Relaxed point defects in Mo3ZnSi5 (C2)

Each is one defect in a periodic cell, named by the atoms that it adds and removes. Nearby atoms may have rearranged, and its site needn't be the most stable one. Unless it was free, the lattice is the bulk crystal's, which may come from another functional.

One Mo vacancy (Mo23Si40Zn8), relaxed in r2SCAN:
71
Lattice="0.0334 -8.0824 -6.4768 -0.0334 -8.0824 6.4768 -9.2968 0 -6.4302" pbc="T T T"
Si -8.172 -8.721 -10.779
Mo -8.103 -10.121 -8.697
Mo -5.744 -6.06 -8.675
Si -5.722 -8.711 -8.595
Si -8.156 -7.441 -8.56
Si -8.055 -4.667 -8.584
Mo -4.668 -12.126 -6.453
Si -6.906 -10.713 -6.459
Zn -4.622 -9.424 -6.451
Mo -2.296 -8.083 -6.462
Si -4.62 -6.743 -6.46
Zn -6.95 -5.386 -6.455
Zn -7.094 -13.405 -6.445
Mo -6.965 -8.093 -6.441
Si -6.959 -2.695 -6.445
Si -8.232 -11.477 -4.384
Si -5.787 -15.524 -4.32
Si -5.895 -12.763 -4.311
Si -3.447 -11.487 -4.325
Si -8.221 -8.742 -4.313
Si -3.531 -8.72 -4.315
Si -5.778 -7.421 -4.321
Si -1.118 -7.437 -4.332
Mo -3.473 -6.06 -4.261
Si -5.862 -4.686 -4.303
Si -1.082 -4.694 -4.281
Si -8.098 -3.415 -4.329
Si -3.424 -3.409 -4.324
Mo -8.192 -14.157 -4.186
Mo -5.838 -10.098 -4.222
Mo -1.179 -10.113 -4.244
Mo -8.158 -6.084 -4.245
Mo -5.828 -2.034 -4.224
Mo -1.104 -14.157 -2.244
Mo -8.117 -10.113 -2.186
Mo -3.459 -10.098 -2.209
Mo -5.824 -6.06 -2.169
Mo -1.139 -6.084 -2.185
Mo -3.469 -2.034 -2.206
Si -3.51 -15.524 -2.11
Si -3.402 -12.763 -2.119
Si -5.85 -11.487 -2.105
Si -5.766 -8.72 -2.115
Si -1.076 -8.742 -2.118
Si -8.179 -7.437 -2.098
Si -3.519 -7.421 -2.11
Si -8.215 -4.694 -2.149
Si -3.435 -4.686 -2.127
Si -5.873 -3.409 -2.106
Si -1.198 -3.415 -2.102
Si -1.065 -11.477 -2.046
Si 0 -14.868 0
Zn -2.203 -13.405 0.015
Mo -4.629 -12.126 0.023
Si -2.39 -10.713 0.029
Zn 0 -9.638 0
Zn -4.675 -9.424 0.021
Mo -7.001 -8.083 0.032
Mo -2.332 -8.093 0.011
Si 0 -6.772 0
Si -4.677 -6.743 0.03
Zn -2.347 -5.386 0.025
Mo 0 -4.056 0
Si -2.338 -2.695 0.015
Zn 0 -1.359 0
Si -1.14 -7.441 2.129
Si -3.575 -8.711 2.164
Mo -3.553 -6.06 2.244
Si -1.242 -4.667 2.154
Mo -1.194 -10.121 2.266
Si -1.124 -8.721 4.349

One Zn vacancy (Mo24Si40Zn7), relaxed in r2SCAN:
71
Lattice="0.0334 -8.0824 -6.4768 -0.0334 -8.0824 6.4768 -9.2968 0 -6.4302" pbc="T T T"
Si -8.169 -8.71 -10.769
Mo -8.097 -10.098 -8.669
Mo -5.762 -6.062 -8.683
Si -5.734 -8.712 -8.597
Si -8.06 -4.668 -8.581
Si -8.16 -7.459 -8.546
Mo -4.634 -12.127 -6.45
Zn -4.635 -9.438 -6.457
Mo -2.298 -8.083 -6.465
Zn -6.961 -13.467 -6.44
Si -7.034 -10.739 -6.433
Mo -6.966 -8.096 -6.441
Si -4.646 -6.75 -6.449
Zn -6.965 -5.393 -6.442
Si -6.965 -2.704 -6.441
Si -8.264 -8.763 -4.39
Si -3.432 -3.396 -4.35
Si -5.775 -15.522 -4.327
Si -5.876 -12.745 -4.308
Si -8.136 -11.456 -4.318
Si -3.446 -11.483 -4.335
Si -3.535 -8.712 -4.315
Si -1.121 -7.462 -4.314
Si -5.796 -7.445 -4.319
Si -5.864 -4.668 -4.302
Si -1.203 -4.671 -4.333
Si -8.112 -3.394 -4.303
Mo -8.172 -14.146 -4.202
Mo -5.842 -10.104 -4.219
Mo -1.176 -10.1 -4.242
Mo -8.172 -6.056 -4.21
Mo -3.505 -6.066 -4.231
Mo -5.839 -2.025 -4.216
Mo -1.125 -14.146 -2.228
Mo -8.121 -10.1 -2.188
Mo -3.455 -10.104 -2.211
Mo -5.791 -6.066 -2.199
Mo -1.125 -6.056 -2.22
Mo -3.458 -2.025 -2.214
Si -3.521 -15.522 -2.103
Si -3.421 -12.745 -2.122
Si -5.851 -11.483 -2.096
Si -1.161 -11.456 -2.112
Si -5.762 -8.712 -2.115
Si -8.176 -7.462 -2.116
Si -3.501 -7.445 -2.111
Si -8.094 -4.671 -2.097
Si -3.433 -4.668 -2.128
Si -5.865 -3.396 -2.08
Si -1.185 -3.394 -2.127
Si -1.033 -8.763 -2.04
Si 0 -14.815 0
Zn -2.335 -13.467 0.01
Mo -4.662 -12.127 0.02
Mo 0 -12.131 0
Si -2.263 -10.739 0.003
Zn -4.662 -9.438 0.026
Mo -6.999 -8.083 0.035
Mo -2.331 -8.096 0.011
Si 0 -6.797 0
Si -4.651 -6.75 0.019
Zn -2.332 -5.393 0.012
Mo 0 -4.056 0
Si -2.332 -2.704 0.011
Zn 0 -1.349 0
Si -1.137 -7.459 2.116
Mo -1.2 -10.098 2.239
Si -3.563 -8.712 2.167
Si -1.236 -4.668 2.151
Mo -3.535 -6.062 2.253
Si -1.127 -8.71 4.339

One Si vacancy (Mo24Si39Zn8), relaxed in r2SCAN:
71
Lattice="0.0334 -8.0824 -6.4768 -0.0334 -8.0824 6.4768 -9.2968 0 -6.4302" pbc="T T T"
Si -8.167 -8.704 -10.765
Mo -8.102 -10.092 -8.652
Mo -5.748 -6.072 -8.682
Si -5.714 -8.713 -8.598
Si -8.156 -7.435 -8.569
Si -8.059 -4.658 -8.604
Si -9.272 -14.839 -6.469
Zn -4.618 -9.439 -6.459
Mo -6.929 -8.07 -6.512
Mo -2.296 -8.094 -6.473
Zn -6.96 -5.386 -6.457
Mo -4.629 -4.049 -6.457
Zn -6.967 -13.465 -6.44
Si -6.973 -10.743 -6.426
Si -9.249 -6.767 -6.394
Si -4.649 -6.765 -6.427
Mo -9.288 -4.043 -6.441
Si -6.958 -2.698 -6.442
Zn -9.245 -9.402 -6.319
Si -1.118 -7.443 -4.35
Si -5.774 -15.527 -4.326
Si -5.897 -12.748 -4.309
Si -3.451 -11.486 -4.334
Si -8.133 -11.332 -4.325
Si -3.555 -8.7 -4.321
Si -5.918 -7.503 -4.316
Si -5.86 -4.68 -4.307
Si -1.199 -4.687 -4.319
Si -8.105 -3.409 -4.304
Si -3.449 -3.413 -4.336
Mo -8.183 -14.142 -4.211
Mo -5.789 -10.132 -4.228
Mo -1.175 -10.106 -4.239
Mo -3.513 -6.071 -4.222
Mo -8.161 -6.001 -4.206
Mo -5.832 -2.025 -4.216
Mo -1.129 -14.144 -2.234
Mo -8.141 -10.115 -2.151
Mo -3.453 -10.109 -2.215
Si -8.171 -7.504 -2.175
Mo -5.796 -6.068 -2.202
Mo -1.123 -6.078 -2.211
Mo -3.454 -2.024 -2.212
Si -3.514 -15.521 -2.104
Si -3.426 -12.76 -2.121
Si -5.855 -11.486 -2.097
Si -1.18 -11.477 -2.113
Si -5.818 -8.729 -2.134
Si -1.086 -8.726 -2.116
Si -3.53 -7.456 -2.103
Si -8.098 -4.678 -2.081
Si -3.427 -4.679 -2.118
Si -5.861 -3.404 -2.088
Si -1.189 -3.414 -2.109
Zn -2.331 -13.487 0.017
Mo -0.006 -12.121 0.011
Si -2.338 -10.793 0.007
Zn -4.669 -9.427 0.011
Mo -7 -8.082 0.037
Mo -2.324 -8.09 0.026
Si -4.66 -6.744 0.022
Zn -2.321 -5.398 0.017
Mo -4.663 -4.055 0.026
Si -2.329 -2.705 0.015
Zn -0.002 -1.346 0.011
Si -1.057 -7.495 2.133
Si -1.229 -4.673 2.142
Mo -1.272 -10.153 2.246
Si -3.559 -8.714 2.164
Mo -3.524 -6.069 2.247
Si -1.099 -8.722 4.308
